Relaxed crystal structures

SiTe2 (P-3m1), relaxed in r2SCAN+rVV10:
{"group": "P-3m1", "cell": {"a": 3.788, "c": 6.74}, "sites": [["Si", "1a", 0, 0, 0], ["Te", "2d", "1/3", "2/3", 0.2386]]}

InTe2 (R-3m), relaxed in r2SCAN+rVV10:
{"group": "R-3m", "cell": {"a": 4.215, "c": 42.19}, "sites": [["In", "6c", 0, 0, 0.7596], ["Te", "6c", 0, 0, 0.1269], ["Te", "6c", 0, 0, 0.6939]]}

InTe2 (C2/m), relaxed in r2SCAN+rVV10:
{"group": "C2/m", "cell": {"a": 7.598, "b": 4.367, "c": 14.162, "beta": 116.31}, "sites": [["In", "4i", 0.1223, 0, 0.2616], ["Te", "4i", 0.5613, 0, 0.3708], ["Te", "4i", 0.1837, 0, 0.0851]]}

AlTe2 (C2/m), relaxed in r2SCAN+rVV10:
{"group": "C2/m", "cell": {"a": 7.288, "b": 4.171, "c": 13.784, "beta": 114.59}, "sites": [["Al", "4i", 0.1383, 0, 0.2618], ["Te", "4i", 0.5577, 0, 0.3602], ["Te", "4i", 0.1837, 0, 0.0885]]}

AlTe2 (C2/m), relaxed in optB88-vdW:
{"group": "C2/m", "cell": {"a": 7.35, "b": 4.207, "c": 13.85, "beta": 114.84}, "sites": [["Al", "4i", 0.1386, 0, 0.2626], ["Te", "4i", 0.5609, 0, 0.3628], ["Te", "4i", 0.187, 0, 0.0894]]}

AlTe2 (R-3m), relaxed in r2SCAN+rVV10:
{"group": "R-3m", "cell": {"a": 3.942, "c": 43.225}, "sites": [["Al", "6c", 0, 0, 0.239], ["Te", "6c", 0, 0, 0.1249], ["Te", "6c", 0, 0, 0.2981]]}

AlTeI (R-3m), relaxed in r2SCAN+rVV10:
{"group": "R-3m", "cell": {"a": 4.147, "c": 42.731}, "sites": [["Al", "6c", 0, 0, 0.2372], ["Te", "6c", 0, 0, 0.1244], ["I", "6c", 0, 0, 0.2947]]}

BiTe2 (C2/m), relaxed in r2SCAN+rVV10:
{"group": "C2/m", "cell": {"a": 7.74, "b": 4.429, "c": 12.431, "beta": 98.55}, "sites": [["Bi", "4i", 0.4987, 0, 0.2496], ["Te", "4i", 0.8479, 0, 0.3922], ["Te", "4i", 0.1241, 0, 0.0952]]}

WTe2 (Pmn21), relaxed in r2SCAN+rVV10:
{"group": "Pmn2_1", "cell": {"a": 3.5, "b": 6.278, "c": 14.381}, "sites": [["W", "2a", 0, 0.588, 0.5], ["W", "2a", 0, 0.0567, 0.0147], ["Te", "2a", 0, 0.8452, 0.6519], ["Te", "2a", 0, 0.6605, 0.1085], ["Te", "2a", 0, 0.3146, 0.8628], ["Te", "2a", 0, 0.1919, 0.4062]]}
